Relaxed structures: Fm-3m Au(111) on Pmc21 AlGaN2(100) [wurtzite (11-20)]

15 cells of Au(111) on 4 of AlGaN2(100), with [31-4] along [001]; the film is strained by +4.3% and −3.4% in the plane and −0.7% along its normal. The learned potential PET-MAD placed the film on the substrate, for up to three pairs of terminations. DFT then relaxed up to 6 Å on each side of the interface, with the rest of the substrate held and the rest of the film rigid, and the same atoms of each slab alone.

The interface (Al48Au75Ga48N96), relaxed in r2SCAN+rVV10:
267
Lattice="10.1755 0 0 0 10.8702 0 0 0 43.2" pbc="T T F"
N 0.616 0.947 7.135
N 5.703 0.947 7.135
N 3.158 4.485 7.135
N 8.246 4.485 7.135
N 0.616 6.382 7.135
N 5.703 6.382 7.135
N 3.158 9.92 7.135
N 8.246 9.92 7.135
Ga 2.424 0.736 7.315
Ga 7.512 0.736 7.315
Ga 4.968 4.695 7.314
Ga 10.055 4.695 7.314
Ga 2.424 6.171 7.315
Ga 7.512 6.171 7.315
Ga 4.968 10.13 7.314
Ga 10.055 10.13 7.314
Al 0.004 1.836 8.643
Al 5.092 1.836 8.643
Al 2.545 3.597 8.642
Al 7.633 3.597 8.642
Al 0.004 7.271 8.643
Al 5.092 7.271 8.643
Al 2.545 9.032 8.642
Al 7.633 9.032 8.642
N 3.204 1.845 8.668
N 8.291 1.845 8.668
N 0.656 3.588 8.668
N 5.744 3.588 8.668
N 3.204 7.28 8.668
N 8.291 7.28 8.668
N 0.656 9.024 8.668
N 5.744 9.024 8.668
N 0.579 0.953 10.245
N 5.666 0.953 10.245
N 3.122 4.481 10.244
N 8.209 4.481 10.244
N 0.579 6.388 10.245
N 5.666 6.388 10.245
N 3.122 9.916 10.244
N 8.209 9.916 10.244
Ga 2.541 0.906 10.268
Ga 7.628 0.906 10.268
Ga 5.083 4.528 10.268
Ga 10.171 4.528 10.268
Ga 2.541 6.341 10.268
Ga 7.628 6.341 10.268
Ga 5.083 9.963 10.268
Ga 10.171 9.963 10.268
Al 5.086 1.818 11.819
Al 10.174 1.818 11.819
N 3.194 1.85 11.818
N 8.282 1.85 11.818
N 0.649 3.585 11.818
Al 2.541 3.617 11.819
N 5.737 3.585 11.818
Al 7.629 3.617 11.819
N 3.194 7.285 11.818
Al 5.086 7.253 11.819
N 8.282 7.285 11.818
Al 10.174 7.253 11.819
N 0.649 9.02 11.818
N 5.737 9.02 11.818
Al 2.541 9.052 11.819
Al 7.629 9.052 11.819
N 0.58 0.944 13.387
Ga 2.542 0.915 13.387
N 5.668 0.944 13.387
Ga 7.629 0.915 13.387
N 3.124 4.491 13.387
Ga 5.086 4.52 13.387
N 8.212 4.491 13.387
Ga 10.173 4.52 13.387
N 0.58 6.379 13.387
Ga 2.542 6.35 13.387
N 5.668 6.379 13.387
Ga 7.629 6.35 13.387
N 3.124 9.926 13.387
N 8.212 9.926 13.387
Ga 5.086 9.955 13.387
Ga 10.173 9.955 13.387
Al 0 1.816 14.958
Al 5.088 1.816 14.958
N 3.199 1.854 14.958
N 8.287 1.854 14.958
N 0.655 3.581 14.958
Al 2.544 3.619 14.958
N 5.743 3.581 14.958
Al 7.631 3.619 14.958
Al 0 7.251 14.958
N 3.199 7.289 14.958
Al 5.088 7.251 14.958
N 8.287 7.289 14.958
N 0.655 9.017 14.958
N 5.743 9.017 14.958
Al 2.544 9.054 14.958
Al 7.631 9.054 14.958
N 0.58 0.944 16.529
Ga 2.542 0.915 16.529
N 5.668 0.944 16.529
Ga 7.629 0.915 16.529
N 3.124 4.491 16.529
Ga 5.086 4.52 16.529
N 8.212 4.491 16.529
Ga 10.173 4.52 16.529
N 0.58 6.379 16.529
Ga 2.542 6.35 16.529
N 5.668 6.379 16.529
Ga 7.629 6.35 16.529
N 3.124 9.926 16.529
N 8.212 9.926 16.529
Ga 5.086 9.955 16.529
Ga 10.173 9.955 16.529
Al 0 1.816 18.099
Al 5.088 1.816 18.099
N 3.199 1.854 18.099
N 8.287 1.854 18.099
N 0.655 3.581 18.099
Al 2.544 3.619 18.099
N 5.743 3.581 18.099
Al 7.631 3.619 18.099
Al 0 7.251 18.099
N 3.199 7.289 18.099
Al 5.088 7.251 18.099
N 8.287 7.289 18.099
N 0.655 9.017 18.099
N 5.743 9.017 18.099
Al 2.544 9.054 18.099
Al 7.631 9.054 18.099
N 0.582 0.937 19.668
Ga 2.539 0.911 19.663
N 5.67 0.943 19.669
Ga 7.63 0.919 19.669
N 3.127 4.492 19.669
Ga 5.085 4.525 19.662
N 8.216 4.499 19.665
Ga 10.173 4.518 19.671
Ga 2.543 6.347 19.667
N 0.587 6.373 19.669
N 5.672 6.379 19.668
Ga 7.631 6.355 19.666
N 3.128 9.927 19.665
N 8.216 9.936 19.67
Ga 5.088 9.957 19.663
Ga 10.172 9.951 19.674
N 3.192 1.844 21.235
Al 5.083 1.829 21.227
Al 10.166 1.809 21.235
N 8.278 1.858 21.239
N 0.646 3.577 21.244
Al 2.534 3.607 21.228
N 5.739 3.594 21.234
Al 7.631 3.627 21.23
Al 0.005 7.247 21.239
N 3.198 7.274 21.245
Al 5.092 7.263 21.23
N 8.294 7.3 21.221
N 0.648 9.015 21.25
Al 2.538 9.042 21.222
N 5.754 9.028 21.232
Al 7.646 9.066 21.245
N 0.58 0.899 22.798
Ga 2.524 0.889 22.803
Ga 7.615 0.934 22.834
N 5.672 0.957 22.806
N 3.137 4.48 22.802
N 8.226 4.543 22.783
Ga 10.167 4.511 22.838
Ga 5.08 4.552 22.8
N 0.599 6.342 22.809
Ga 2.54 6.311 22.824
N 5.712 6.376 22.788
Ga 7.656 6.38 22.811
N 3.158 9.941 22.766
Ga 5.091 9.99 22.787
N 8.214 9.967 22.834
Ga 0 9.935 22.863
Al 2.626 8.957 24.241
N 3.214 1.828 24.317
Al 10.118 1.814 24.293
Al 5.054 1.892 24.297
N 8.298 1.965 24.28
N 0.698 3.482 24.288
Al 2.518 3.533 24.291
N 5.76 3.599 24.302
Al 7.601 3.655 24.292
N 3.313 7.26 24.285
Al 5.133 7.303 24.285
Al 10.17 7.289 24.316
N 8.345 7.405 24.258
N 0.805 8.936 24.291
N 5.712 9.052 24.334
Al 7.572 9.06 24.351
Au 2.527 1.05 26.337
Au 4.435 9.644 26.256
Au 5.625 4.397 26.421
Au 8.318 5.135 26.39
Au 9.985 0.397 26.504
Au 0.761 6.152 26.53
Au 3.453 6.828 26.514
Au 7.88 2.249 26.604
Au 0.345 3.345 26.567
Au 6.261 7.139 26.648
Au 1.483 9.093 26.574
Au 7.317 10.304 26.615
Au 5.263 1.424 26.745
Au 2.976 4.054 26.701
Au 8.933 8.094 26.731
Au 2.807 10.253 28.72
Au 0.832 1.52 28.879
Au 3.511 2.233 28.923
Au 6.207 2.932 28.93
Au 8.926 3.611 28.912
Au 4.183 5.179 28.926
Au 2.037 7.333 28.921
Au 4.71 8.037 28.863
Au 8.262 0.745 28.993
Au 1.424 4.429 29
Au 6.886 5.722 28.952
Au 9.533 6.517 28.987
Au 7.438 8.656 28.989
Au 0.027 9.485 28.962
Au 5.527 10.802 29.016
Au 3.872 0.567 31.277
Au 6.586 1.292 31.277
Au 9.299 2.016 31.277
Au 1.837 2.741 31.277
Au 4.551 3.466 31.277
Au 7.264 4.19 31.277
Au 9.978 4.915 31.277
Au 2.516 5.64 31.277
Au 5.229 6.364 31.277
Au 7.943 7.089 31.277
Au 0.481 7.814 31.277
Au 3.194 8.538 31.277
Au 5.908 9.263 31.277
Au 8.621 9.988 31.277
Au 1.159 10.712 31.277
Au 9.735 0.381 33.633
Au 2.273 1.105 33.633
Au 4.986 1.83 33.633
Au 7.7 2.555 33.633
Au 0.238 3.28 33.633
Au 2.951 4.004 33.633
Au 5.665 4.729 33.633
Au 8.378 5.454 33.633
Au 0.916 6.178 33.633
Au 3.63 6.903 33.633
Au 6.343 7.628 33.633
Au 9.056 8.352 33.633
Au 1.594 9.077 33.633
Au 4.308 9.802 33.633
Au 7.021 10.526 33.633
Au 5.415 0.206 36.043
Au 8.129 0.931 36.043
Au 0.667 1.655 36.043
Au 3.38 2.38 36.043
Au 6.094 3.105 36.043
Au 8.807 3.829 36.043
Au 1.345 4.554 36.043
Au 4.059 5.279 36.043
Au 6.772 6.003 36.043
Au 9.486 6.728 36.043
Au 2.024 7.453 36.043
Au 4.737 8.177 36.043
Au 7.451 8.902 36.043
Au 10.164 9.627 36.043
Au 2.702 10.351 36.043

The strained slab of Fm-3m Au(111) alone (Au75), relaxed in r2SCAN+rVV10:
75
Lattice="10.1755 0 0 0 10.8702 0 0 0 23.04" pbc="T T F"
Au 9.845 0.185 6.814
Au 2.384 0.91 6.814
Au 5.097 1.636 6.814
Au 7.81 2.36 6.815
Au 0.348 3.084 6.814
Au 3.061 3.81 6.814
Au 5.774 4.534 6.815
Au 8.488 5.258 6.814
Au 1.026 5.983 6.814
Au 3.739 6.709 6.814
Au 6.453 7.432 6.814
Au 9.166 8.156 6.814
Au 1.704 8.882 6.814
Au 4.418 9.607 6.814
Au 7.131 10.331 6.814
Au 5.519 0.018 9.188
Au 8.233 0.741 9.188
Au 0.771 1.467 9.188
Au 3.485 2.192 9.188
Au 6.198 2.916 9.188
Au 8.912 3.64 9.188
Au 1.45 4.365 9.188
Au 4.163 5.09 9.188
Au 6.876 5.815 9.188
Au 9.59 6.539 9.188
Au 2.128 7.264 9.188
Au 4.841 7.989 9.188
Au 7.554 8.713 9.188
Au 0.092 9.438 9.188
Au 2.806 10.163 9.188
Au 3.907 0.562 11.517
Au 6.621 1.287 11.517
Au 9.334 2.011 11.517
Au 1.872 2.736 11.517
Au 4.586 3.461 11.517
Au 7.299 4.185 11.517
Au 10.013 4.91 11.517
Au 2.551 5.635 11.517
Au 5.264 6.359 11.517
Au 7.978 7.084 11.517
Au 0.516 7.809 11.517
Au 3.229 8.534 11.517
Au 5.943 9.258 11.517
Au 8.656 9.983 11.517
Au 1.194 10.708 11.517
Au 9.77 0.376 13.873
Au 2.308 1.101 13.873
Au 5.021 1.825 13.873
Au 7.735 2.55 13.873
Au 0.273 3.275 13.873
Au 2.986 3.999 13.873
Au 5.7 4.724 13.873
Au 8.413 5.449 13.873
Au 0.951 6.173 13.873
Au 3.665 6.898 13.873
Au 6.378 7.623 13.873
Au 9.091 8.347 13.873
Au 1.629 9.072 13.873
Au 4.343 9.797 13.873
Au 7.056 10.522 13.873
Au 5.45 0.201 16.282
Au 8.164 0.926 16.282
Au 0.702 1.65 16.282
Au 3.415 2.375 16.282
Au 6.129 3.1 16.282
Au 8.842 3.824 16.282
Au 1.38 4.549 16.282
Au 4.094 5.274 16.282
Au 6.807 5.998 16.282
Au 9.521 6.723 16.282
Au 2.059 7.448 16.282
Au 4.772 8.172 16.282
Au 7.486 8.897 16.282
Au 0.024 9.622 16.282
Au 2.737 10.347 16.282

The interface (Al48Au75Ga48N96), relaxed in r2SCAN+rVV10:
267
Lattice="10.1755 0 0 0 10.8702 0 0 0 43.2" pbc="T T F"
N 3.234 1.844 7.108
N 8.322 1.844 7.108
N 0.689 3.591 7.108
N 5.777 3.591 7.108
N 3.234 7.279 7.108
N 8.322 7.279 7.108
N 0.689 9.027 7.108
N 5.777 9.027 7.108
Al 4.994 1.993 7.32
Al 10.082 1.993 7.32
Al 2.449 3.441 7.323
Al 7.537 3.441 7.323
Al 4.994 7.428 7.32
Al 10.082 7.428 7.32
Al 2.449 8.876 7.323
Al 7.537 8.876 7.323
Ga 2.554 0.9 8.624
Ga 7.641 0.9 8.624
Ga 0.01 4.534 8.626
Ga 5.098 4.534 8.626
Ga 2.554 6.335 8.624
Ga 7.641 6.335 8.624
Ga 0.01 9.969 8.626
Ga 5.098 9.969 8.626
N 0.597 0.937 8.676
N 5.685 0.937 8.676
N 3.14 4.497 8.678
N 8.228 4.497 8.678
N 0.597 6.372 8.676
N 5.685 6.372 8.676
N 3.14 9.932 8.678
N 8.228 9.932 8.678
N 3.195 1.842 10.242
N 8.282 1.842 10.242
N 0.65 3.593 10.242
N 5.737 3.593 10.242
N 3.195 7.277 10.242
N 8.282 7.277 10.242
N 0.65 9.028 10.242
N 5.737 9.028 10.242
Al 0.003 1.819 10.267
Al 5.09 1.819 10.267
Al 2.546 3.615 10.268
Al 7.633 3.615 10.268
Al 0.003 7.254 10.267
Al 5.09 7.254 10.267
Al 2.546 9.05 10.268
Al 7.633 9.05 10.268
N 0.588 0.94 11.82
Ga 2.547 0.913 11.816
N 5.676 0.94 11.82
Ga 7.635 0.913 11.816
Ga 0.004 4.521 11.816
N 3.132 4.494 11.82
Ga 5.091 4.521 11.816
N 8.22 4.494 11.82
Ga 2.547 6.348 11.816
Ga 7.635 6.348 11.816
N 0.588 6.375 11.82
N 5.676 6.375 11.82
N 3.132 9.929 11.82
N 8.22 9.929 11.82
Ga 0.004 9.956 11.816
Ga 5.091 9.956 11.816
Al 0 1.816 13.385
Al 5.088 1.816 13.385
N 3.199 1.854 13.385
N 8.287 1.854 13.385
N 0.655 3.581 13.385
Al 2.544 3.619 13.385
N 5.743 3.581 13.385
Al 7.631 3.619 13.385
Al 0 7.251 13.385
N 3.199 7.289 13.385
Al 5.088 7.251 13.385
N 8.287 7.289 13.385
N 0.655 9.017 13.385
N 5.743 9.017 13.385
Al 2.544 9.054 13.385
Al 7.631 9.054 13.385
N 0.58 0.944 14.956
Ga 2.542 0.915 14.956
N 5.668 0.944 14.956
Ga 7.629 0.915 14.956
N 3.124 4.491 14.956
Ga 5.086 4.52 14.956
N 8.212 4.491 14.956
Ga 10.173 4.52 14.956
N 0.58 6.379 14.956
Ga 2.542 6.35 14.956
N 5.668 6.379 14.956
Ga 7.629 6.35 14.956
N 3.124 9.926 14.956
N 8.212 9.926 14.956
Ga 5.086 9.955 14.956
Ga 10.173 9.955 14.956
Al 0 1.816 16.526
Al 5.088 1.816 16.526
N 3.199 1.854 16.526
N 8.287 1.854 16.526
N 0.655 3.581 16.526
Al 2.544 3.619 16.526
N 5.743 3.581 16.526
Al 7.631 3.619 16.526
Al 0 7.251 16.526
N 3.199 7.289 16.526
Al 5.088 7.251 16.526
N 8.287 7.289 16.526
N 0.655 9.017 16.526
N 5.743 9.017 16.526
Al 2.544 9.054 16.526
Al 7.631 9.054 16.526
N 0.58 0.944 18.097
Ga 2.542 0.915 18.097
N 5.668 0.944 18.097
Ga 7.629 0.915 18.097
N 3.124 4.491 18.097
Ga 5.086 4.52 18.097
N 8.212 4.491 18.097
Ga 10.173 4.52 18.097
N 0.58 6.379 18.097
Ga 2.542 6.35 18.097
N 5.668 6.379 18.097
Ga 7.629 6.35 18.097
N 3.124 9.926 18.097
N 8.212 9.926 18.097
Ga 5.086 9.955 18.097
Ga 10.173 9.955 18.097
Al 0.002 1.816 19.666
N 3.193 1.847 19.678
Al 5.083 1.815 19.67
N 8.284 1.847 19.669
N 0.649 3.583 19.671
Al 2.541 3.612 19.663
N 5.739 3.582 19.671
Al 7.629 3.615 19.663
N 3.196 7.284 19.665
Al 5.087 7.25 19.669
N 8.282 7.284 19.671
Al 10.173 7.254 19.658
N 0.651 9.022 19.669
N 5.742 9.018 19.672
Al 2.544 9.054 19.66
Al 7.631 9.053 19.669
N 0.594 0.949 21.235
N 5.663 0.943 21.24
Ga 7.617 0.908 21.228
N 3.121 4.476 21.229
Ga 5.075 4.515 21.24
N 8.213 4.489 21.231
Ga 10.168 4.52 21.235
Ga 2.542 6.332 21.222
Ga 7.619 6.339 21.231
N 0.584 6.371 21.214
N 5.667 6.37 21.239
N 3.137 9.937 21.212
N 8.212 9.925 21.243
Ga 5.091 9.956 21.242
Ga 10.168 9.973 21.229
Ga 2.553 0.916 21.263
Al 0.01 1.823 22.808
Al 5.09 1.809 22.843
N 8.313 1.868 22.782
N 0.658 3.581 22.826
Al 2.542 3.608 22.828
N 5.747 3.558 22.81
Al 7.621 3.602 22.799
N 3.219 7.312 22.766
Al 5.091 7.25 22.823
N 8.294 7.289 22.802
Al 10.169 7.269 22.764
N 0.683 9.007 22.777
N 5.76 8.997 22.82
Al 7.636 9.037 22.829
Al 2.558 9.056 22.771
N 3.199 1.842 22.871
N 3.168 4.586 24.249
N 0.63 6.368 24.247
Ga 7.684 0.846 24.268
N 0.586 0.9 24.328
N 5.8 0.874 24.274
Ga 5.042 4.528 24.319
N 8.243 4.523 24.285
Ga 10.147 4.575 24.32
N 5.718 6.305 24.302
Ga 7.609 6.317 24.319
Ga 2.533 6.355 24.28
Ga 0.036 9.937 24.323
N 8.321 9.94 24.302
N 3.175 9.961 24.264
Ga 5.077 10.001 24.325
Ga 2.515 0.912 24.461
Au 0.375 7.683 26.04
Au 3.107 8.331 26.023
Au 9.552 1.745 26.143
Au 7.599 3.863 26.346
Au 2.11 2.696 26.497
Au 5.308 6.484 26.544
Au 6.605 1.185 26.622
Au 4.849 3.44 26.634
Au 8.443 9.665 26.585
Au 8.059 6.824 26.737
Au 5.702 9.251 26.665
Au 3.811 0.59 26.76
Au 0.076 4.565 26.828
Au 2.678 5.566 26.783
Au 1.124 10.268 26.805
Au 7.812 2.469 28.799
Au 9.695 0.271 28.913
Au 5.81 4.674 28.926
Au 3.789 6.838 28.949
Au 9.191 8.246 28.935
Au 2.253 0.934 29.008
Au 5.071 1.743 29.032
Au 0.364 3.028 29.037
Au 3.084 3.862 29.007
Au 8.51 5.273 29.011
Au 1.007 6.077 29
Au 6.468 7.532 28.989
Au 1.719 8.817 28.997
Au 4.319 9.718 29.01
Au 7.043 10.404 28.972
Au 5.481 0.069 31.315
Au 8.194 0.794 31.315
Au 0.732 1.519 31.315
Au 3.446 2.243 31.315
Au 6.159 2.968 31.315
Au 8.873 3.693 31.315
Au 1.411 4.418 31.315
Au 4.124 5.142 31.315
Au 6.838 5.867 31.315
Au 9.551 6.591 31.315
Au 2.089 7.316 31.315
Au 4.803 8.041 31.315
Au 7.516 8.765 31.315
Au 0.054 9.49 31.315
Au 2.768 10.215 31.315
Au 3.881 0.608 33.672
Au 6.595 1.333 33.672
Au 9.308 2.057 33.672
Au 1.846 2.782 33.672
Au 4.56 3.507 33.672
Au 7.273 4.231 33.672
Au 9.987 4.956 33.672
Au 2.525 5.681 33.672
Au 5.238 6.405 33.672
Au 7.952 7.13 33.672
Au 0.489 7.855 33.672
Au 3.203 8.579 33.672
Au 5.917 9.304 33.672
Au 8.63 10.029 33.672
Au 1.168 10.754 33.672
Au 9.738 0.433 36.081
Au 2.276 1.158 36.081
Au 4.989 1.882 36.081
Au 7.702 2.607 36.081
Au 0.24 3.332 36.081
Au 2.954 4.057 36.081
Au 5.667 4.781 36.081
Au 8.381 5.506 36.081
Au 0.919 6.231 36.081
Au 3.632 6.955 36.081
Au 6.346 7.68 36.081
Au 9.059 8.405 36.081
Au 1.597 9.129 36.081
Au 4.311 9.854 36.081
Au 7.024 10.579 36.081
